Relaxed structures: In0.1875Al0.625Ga0.1875As/GaAs0.8125P0.1875 on GaAs(001)

Each layer is strained to the substrate's lattice, and an alloy is one quasirandom cell.

A superlattice of the two layers (Al15As44Ga28In5P4), relaxed in r2SCAN:
96
Lattice="7.9917 0 0 0 7.9917 0 0 0 34.1984" pbc="T T T"
Al 3.997 4.045 0.723
In 0 4 0.786
Al 3.996 7.943 0.765
In 0.001 7.987 0.791
As 2.124 4.004 2.269
As 5.871 4.002 2.269
As 2.103 7.984 2.308
As 5.891 7.986 2.307
Al 2.055 2.016 3.684
Al 5.94 2.015 3.687
Al 2.04 5.976 3.695
Ga 5.944 5.977 3.704
As 0.001 2.092 5.019
As 0 5.907 5.043
As 3.998 1.997 5.168
As 3.987 5.994 5.173
In 0.001 0.009 6.574
Al 3.997 0 6.576
Al 3.995 3.996 6.569
Ga 7.988 3.995 6.56
As 2.012 3.995 7.993
As 5.977 3.991 7.994
As 2.111 0.003 8.089
As 5.885 0.008 8.086
Al 2.045 5.973 9.443
Ga 5.943 5.974 9.446
Al 2.05 2.02 9.45
Al 5.946 2.02 9.457
As 0.003 2.003 10.744
As 0.001 5.99 10.746
As 3.998 2.02 10.959
As 3.989 5.973 10.956
Al 3.997 0 12.372
In 7.989 0 12.37
Al 3.997 3.997 12.409
In 7.989 3.997 12.38
As 2.095 0.002 13.897
As 5.896 0.004 13.9
As 2.088 3.993 13.916
As 5.904 3.99 13.918
Al 2.023 1.993 15.313
Al 5.969 1.993 15.319
Al 2.024 5.998 15.299
Ga 5.957 5.997 15.311
As 0.001 1.993 16.702
As 3.986 5.995 16.75
As 7.991 5.997 16.68
As 3.995 1.995 16.75
Ga 7.99 4.007 18.116
Ga 7.99 7.978 18.122
Ga 3.996 -0.001 18.154
Ga 3.996 3.995 18.151
As 1.992 4.006 19.543
As 5.999 4.005 19.544
As 1.992 7.98 19.546
As 5.998 7.981 19.547
Ga 1.99 1.998 20.933
Ga 6.001 1.998 20.935
Ga 2.034 5.992 20.974
Ga 5.958 5.992 20.974
As 3.995 1.998 22.325
P 3.996 5.993 22.325
As 0 1.997 22.354
As 0 5.993 22.353
Ga 3.996 4.041 23.689
Ga 3.996 7.945 23.689
Ga 0 3.998 23.76
Ga 0 7.989 23.761
As 2.021 4.003 25.133
As 5.972 4.003 25.133
As 2.021 7.984 25.134
As 5.971 7.984 25.134
Ga 2.05 1.998 26.537
Ga 5.943 1.998 26.537
Ga 2.043 5.993 26.548
Ga 5.95 5.993 26.548
As 0.001 1.999 27.916
P 3.997 1.998 27.889
As 0.001 5.992 27.918
P 3.997 5.993 27.889
Ga 3.997 0 29.197
Ga 3.997 3.996 29.2
Ga 0.001 4.001 29.334
Ga 0.001 7.985 29.327
As 2.051 4.003 30.676
As 5.942 4.003 30.676
As 2.049 7.985 30.669
As 5.945 7.985 30.669
Ga 2.055 1.995 32.067
Ga 5.94 1.995 32.066
Ga 2.094 5.997 32.099
Ga 5.901 5.997 32.1
As 0.001 1.996 33.365
As 0.002 5.996 33.359
As 3.999 1.988 33.568
P 3.997 6.004 33.555
